Relaxed structures: amorphous Co67Y20B13

A learned potential made each cell by melting and quenching, and DFT then relaxed it at 0 K.

A cell of the glass, with its volume free (13 B, 67 Co and 20 Y atoms), relaxed in r2SCAN:
100
Lattice="11.102 0 0 0 11.102 0 0 0 11.102" pbc="T T T"
Co 1.366 8.254 0.109
Y 6.421 10.23 0.064
Y 9.67 6.28 0.182
Co 8.728 0.838 0.295
Co 6.132 1.767 0.627
Y 3.286 1.825 0.784
Co 6.266 5.395 0.793
Y 4.205 7.508 0.933
Y 8.188 3.39 1.128
Co 3.531 4.555 1.067
B 8.024 8.411 1.2
Co 2.08 10.311 1.549
B 1.485 4.919 1.626
B 5.313 3.607 1.718
Co 9.016 10.132 1.825
Co 0.626 6.693 1.916
Co 0.163 9.105 1.858
Y 10.924 1.133 2.123
Co 10.653 4.331 2.223
Co 7.661 0.795 2.436
Co 9.415 7.846 2.441
Co 6.632 7.63 2.453
Co 1.737 3.313 2.724
Co 7.928 5.722 2.738
Co 5.663 1.927 2.812
Co 5.139 5.429 2.796
Co 2.277 8.292 2.8
Y 4.774 10.258 2.94
B 10.043 6.062 2.994
Co 2.643 5.809 3.095
Co 3.912 3.447 3.425
Co 2.357 0.827 3.48
B 10.011 9.41 3.523
Co 7.598 9.614 3.477
Co 8.993 2.325 3.7
B 0.442 5.364 3.764
Co 4.242 7.408 3.908
Co 0.965 10.101 3.954
B 6.177 6.446 4.107
Co 0.433 7.558 4.157
Co 9.317 0.066 4.31
Co 9.29 4.581 4.263
Co 0.084 3.252 4.361
Co 6.759 0.841 4.622
Co 4.337 1.33 4.595
Y 6.579 3.777 4.64
B 2.111 2.425 4.7
Co 6.076 8.446 4.785
Co 2.051 4.486 4.855
Y 8.619 7.309 4.916
Co 2.935 9.201 4.908
Co 0.321 1.037 4.977
Co 4.29 5.372 5.239
Co 2.417 6.821 5.524
Co 10.368 9.48 5.527
Co 4.976 10.268 5.782
Co 3.678 3.05 5.952
Co 6.271 6.347 6.119
Y 9.179 2.514 6.402
Y 0.027 5.314 6.499
Co 1.058 8.515 6.513
Y 2.759 0.472 6.617
Co 1.189 2.725 6.608
Y 7.797 10.374 6.602
Co 5.664 1.358 6.672
Co 5.865 8.484 7.076
Co 2.625 4.854 7.2
Co 8.047 5.145 7.189
Co 3.412 8.786 7.212
Co 4.296 6.675 7.42
B 2.174 6.92 7.626
Y 10.996 11.021 7.742
B 2.895 2.872 7.886
Y 5.341 4.122 7.872
Y 9.332 7.45 8.115
Co 5.368 10.609 8.166
B 11.049 2.777 8.294
B 1.369 3.778 8.385
Co 6.598 6.68 8.44
Co 0.814 8.211 8.775
Co 4.382 1.722 8.858
Co 9.471 4.18 8.858
B 3.142 5.749 8.898
Co 1.048 5.787 9.03
Co 7.306 9.031 9.011
Co 1.64 1.771 9.101
Y 7.37 1.817 9.167
Co 5.093 8.329 9.265
Co 2.935 7.583 9.438
Co 3.069 3.946 9.624
Co 10.146 1.542 9.71
Co 7.434 5.043 9.766
Y 3.029 10.251 9.777
Co 4.842 5.892 9.952
Y 9.8 9.621 10.484
Co 5.306 3.599 10.702
Co 0.815 0.364 10.8
Y 0.467 3.553 10.844
Co 7.06 7.426 10.775
Co 2.096 5.99 11.096

A cell of the glass, with its volume free (13 B, 67 Co and 20 Y atoms), relaxed in r2SCAN:
100
Lattice="11.1277 0 0 0 11.1277 0 0 0 11.1277" pbc="T T T"
Co 1.653 4.948 0.027
Y 8.839 1.377 0.175
Co 0.194 3.055 0.241
Co 4.376 3.441 0.353
Co 10.365 5.241 0.449
Co 9.504 7.629 0.467
Co 8.558 9.859 0.478
Y 6.609 6.082 0.57
Y 3.512 7.438 0.56
Y 3.84 0.033 0.733
Co 6.1 8.792 0.671
Co 7.077 3.384 0.758
B 1.979 2.197 1.147
B 7.857 8.218 1.469
Co 9.4 3.461 1.719
Co 0.045 1.073 1.843
Co 3.222 4.877 1.818
Co 0.969 6.255 1.839
Y 0.7 9.214 1.851
Co 5.612 1.97 1.991
B 9.603 10.789 2.006
Y 6.932 10.749 2.393
Co 3.485 2.675 2.576
Co 5.526 4.254 2.643
Co 9.177 8.954 2.716
Co 2.139 0.823 2.757
Co 4.46 9.146 2.822
Co 4.529 6.462 2.944
Co 6.573 7.928 2.909
Co 7.554 2.749 2.982
Y 9.134 6.086 2.967
B 2.593 6.472 3.049
Y 0.794 3.698 3.078
Co 9.42 1.502 3.257
Co 4.418 0.429 3.502
Co 10.214 10.572 4.039
Co 6.457 5.95 4.138
Co 0.921 6.525 4.114
B 6.9 4.008 4.322
B 5.103 7.844 4.254
Co 0.583 1.206 4.444
Co 5.391 2.431 4.379
Co 10.71 8.329 4.539
Co 3.155 7.401 4.783
Y 2.305 9.984 4.755
Y 3.639 4.541 4.911
Co 5.229 9.69 5.071
Co 2.983 1.639 5.189
Y 8.091 8.531 5.232
Y 7.359 0.843 5.341
B 4.719 0.507 5.465
Y 9.48 3.361 5.526
Co 10.145 6.14 5.593
Co 7.956 5.532 5.809
Co 1.038 4.901 5.973
Co 10.184 0.689 6.112
Co 1.083 2.637 6.213
Co 6.425 3.864 6.229
Co 1.088 7.284 6.292
Y 5.452 6.804 6.561
Co 10.886 9.672 6.599
Co 4.737 2.371 6.677
B 10.264 7.769 6.72
Co 1.389 0.299 6.899
Co 4.073 0.209 7.329
Co 2.797 5.942 7.332
B 2.702 1.7 7.502
Co 8.615 6.955 7.601
Co 2.594 3.659 7.704
B 9.292 8.84 7.744
Y 2.6 8.884 7.686
Y 6.321 9.724 7.793
Co 8.895 10.813 7.803
Co 4.967 4.451 7.911
Co 7.721 4.753 8.133
Y 7.147 1.922 8.412
Y 11.053 5.106 8.526
Y 11.1 1.862 8.58
Co 10.956 7.77 8.615
Co 6.625 6.572 9.006
Co 4.196 2.272 9.053
Co 4.411 7.047 9.071
Co 2.578 0.297 9.21
B 4.859 0.34 9.331
Co 2.051 6.663 9.346
Co 8.043 8.538 9.578
B 8.182 10.626 9.637
Co 3.497 4.817 9.668
Co 4.295 9.568 9.68
Co 6.115 4.066 9.839
Co 8.894 6.268 9.839
Y 10.687 10.019 9.789
B 5.809 8.229 9.956
Co 2.224 2.732 10.227
Co 8.726 4.042 10.285
Co 1.973 9.164 10.331
Co 6.44 10.635 10.414
Co 5.825 1.662 10.77
Co 0.475 7.233 10.816
Co 1.259 0.677 11.075

A cell of the glass, with its volume free (13 B, 67 Co and 20 Y atoms), relaxed in r2SCAN:
100
Lattice="11.1835 0 0 0 11.1835 0 0 0 11.1835" pbc="T T T"
Y 9.853 1.186 0.038
Co 10.492 9.194 0.004
Co 6.234 3.854 0.131
B 6.436 8.225 0.202
Co 2.783 7.226 0.373
Co 6.949 1.466 0.509
Co 0.944 3.133 0.526
Co 10.272 6.257 0.522
Co 1.506 0.976 0.848
B 8.102 3.124 0.927
Co 7.993 5.158 0.994
Co 5.513 9.838 1.092
Co 4.769 7.559 1.18
Co 1.339 5.408 1.26
Co 0.763 7.756 1.338
Y 2.928 9.861 1.263
Y 4.255 1.746 1.439
Y 8.048 10.053 1.448
Co 0.047 10.469 1.814
Co 10.188 3.932 1.87
Co 7.011 7.455 2.026
B 8.843 6.588 2.1
Co 9.886 8.225 2.156
Co 6.524 3.071 2.342
Co 0.035 1.932 2.483
Co 2.643 6.799 2.614
Y 5.13 5.328 2.759
Co 5.961 0.029 2.924
Co 8.179 4.882 3.244
Co 1.746 0.522 3.443
Y 2.106 3.478 3.436
B 10.814 0.209 3.538
Y 8.35 1.71 3.484
Y 11.026 6.117 3.634
Co 9.545 9.84 3.737
Y 4.923 8.465 3.892
Co 10.181 3.58 4.205
B 6.781 3.817 4.247
Y 1.143 9.127 4.165
Co 4.963 2.953 4.259
Co 7.322 10.179 4.429
Y 8.064 7.331 4.69
Co 2.668 6.248 4.8
Co 0.26 1.781 4.854
Y 4.147 0.295 4.993
Co 6.122 5.315 5.356
B 1.523 0.362 5.491
Co 8.423 4.481 5.496
B 4.471 6.376 5.587
Co 3.744 4.316 5.727
Y 9.629 0.167 5.961
Co 2.604 2.11 6.159
Co 1.061 7.031 6.166
Co 9.534 2.666 6.354
Co 3.334 7.961 6.474
Y 0.807 4.056 6.633
Co 10.063 5.916 6.562
Co 5.781 7.558 6.639
Co 1.64 9.865 6.712
Y 6.252 2.77 6.88
Y 10.063 8.534 7.059
Co 0.8 0.861 7.288
Co 7.323 5.953 7.277
Y 6.64 10.097 7.356
Co 4.783 5.488 7.467
Co 8.685 4.16 7.93
Co 2.562 5.866 7.957
B 0.461 6.45 7.985
B 8.565 2.044 8.08
Co 3.558 3.442 8.062
B 1.97 2.195 8.203
B 9.049 6.343 8.203
Co 1.571 8.142 8.236
Co 9.781 0.503 8.53
Co 10.429 2.737 8.788
Y 3.086 10.974 8.766
Co 7.452 7.7 8.867
Co 10.541 5.197 9
Co 0.22 10.141 9
Co 6.161 4.714 9.087
Co 7.487 0.729 9.349
Y 4.466 7.818 9.322
Co 1.301 3.719 9.423
Co 10.2 7.516 9.534
Co 8.983 9.745 9.502
Co 0.885 1.219 9.698
Co 5.323 2.351 9.708
Co 7.795 2.973 9.792
Co 8.239 5.611 9.864
Co 1.247 6.364 9.965
Co 3.03 2.135 10.087
Co 6.81 9.682 10.09
Co 1.484 8.707 10.382
Co 5.349 0.176 10.476
Y 3.59 4.757 10.685
Co 9.645 3.935 10.823
B 0.273 4.829 10.826
B 0.842 10.629 10.86
Co 6.215 6.251 11.012
Co 8.388 7.617 11.171

A cell of the glass, with its volume free (13 B, 67 Co and 20 Y atoms), relaxed in r2SCAN:
100
Lattice="11.1979 0 0 0 11.1979 0 0 0 11.1979" pbc="T T T"
Co 3.98 0.269 0.02
Y 10.455 8.589 0.473
Co 3.173 9.301 0.539
Co 7.688 8.107 0.668
Co 7.984 10.408 0.66
B 2.503 1.492 0.843
Y 6.386 5.666 0.833
Y 8.586 2.089 0.915
Y 4.892 2.603 0.904
Co 1.859 3.429 0.931
B 0.568 10.883 1.168
Co 0.635 1.629 1.676
Y 10.545 4.96 1.693
Co 4.92 8.024 1.791
Co 9.923 11.025 1.881
Y 2.773 6.279 2.049
Co 1.249 9.139 2.012
Co 2.52 11.158 2.149
B 6.837 7.935 2.409
B 3.278 9.029 2.481
Y 5.608 10.686 2.616
Co 8.551 6.816 2.684
Co 8.449 9.295 2.713
B 0.423 10.935 2.91
B 10.662 9.275 3.041
B 8.416 0.143 3.119
Co 6.809 2.33 3.052
Co 0.28 7.369 3.19
Co 7.967 4.555 3.331
Y 2.944 2.87 3.427
Co 5.446 4.115 3.521
Co 5.818 6.395 3.482
Co 0.83 4.66 4.028
Co 4.052 7.925 4.033
Y 10.165 2.222 4.051
Co 1.271 0.887 4.245
Co 6.595 8.623 4.242
Co 10.061 10.633 4.288
B 8.06 10.15 4.531
Co 10.223 6.077 4.564
Co 9.542 8.26 4.579
Y 1.779 9.473 4.608
Co 5.249 1.436 4.734
Co 7.759 1.04 4.758
Co 3.878 5.643 4.906
Co 7.782 6.42 4.925
Co 1.717 6.577 4.981
Co 6.994 3.339 5.158
B 5.889 5.202 5.217
Co 3.164 0.67 5.454
Co 9.151 4.36 5.507
B 2.188 4.609 5.516
Co 4.5 9.577 5.574
Co 1.543 2.746 5.805
Co 6.567 10.55 5.827
Co 5.674 7.134 5.865
Co 7.945 8.599 6.178
Co 0.761 0.505 6.429
Co 0.161 4.872 6.444
Co 3.318 7.635 6.426
Y 4.36 3.414 6.623
Co 6.572 1.514 6.841
Co 8.49 2.549 6.755
Co 10.741 2.541 6.948
Co 7.099 5.036 6.858
Co 9.207 6.449 6.87
Co 4.732 0.257 7.013
Y 0.209 8.042 6.956
Y 9.275 11.069 6.96
B 7.264 7.049 7.246
Co 2.328 5.66 7.3
Co 5.916 8.98 7.423
Co 2.651 1.484 7.634
Co 9.351 4.362 7.895
Co 1.5 3.532 8.084
Y 2.927 9.929 8.284
Y 5.045 6.424 8.439
Co 6.554 11.064 8.493
Co 0.562 1.229 8.732
B 2.453 7.162 8.663
B 10.849 3.415 8.786
Co 7.916 5.854 9.013
Y 8.532 8.532 9.012
Co 4.597 1.255 9.131
Co 9.476 1.971 9.094
Y 6.895 3.11 9.15
Co 11.186 10.165 9.114
Y 0.052 5.957 9.444
Co 8.498 0.085 9.854
Co 1.394 8.482 9.875
Co 2.504 1.87 10.01
Y 3.058 4.587 10.017
Co 9.408 4.154 10.278
Co 3.304 7.386 10.518
Y 5.581 9.092 10.463
Co 0.262 2.864 10.61
Co 6.304 0.525 10.727
Co 1.632 10.953 10.798
Co 10.571 0.567 10.851
Co 8.821 6.28 11.055
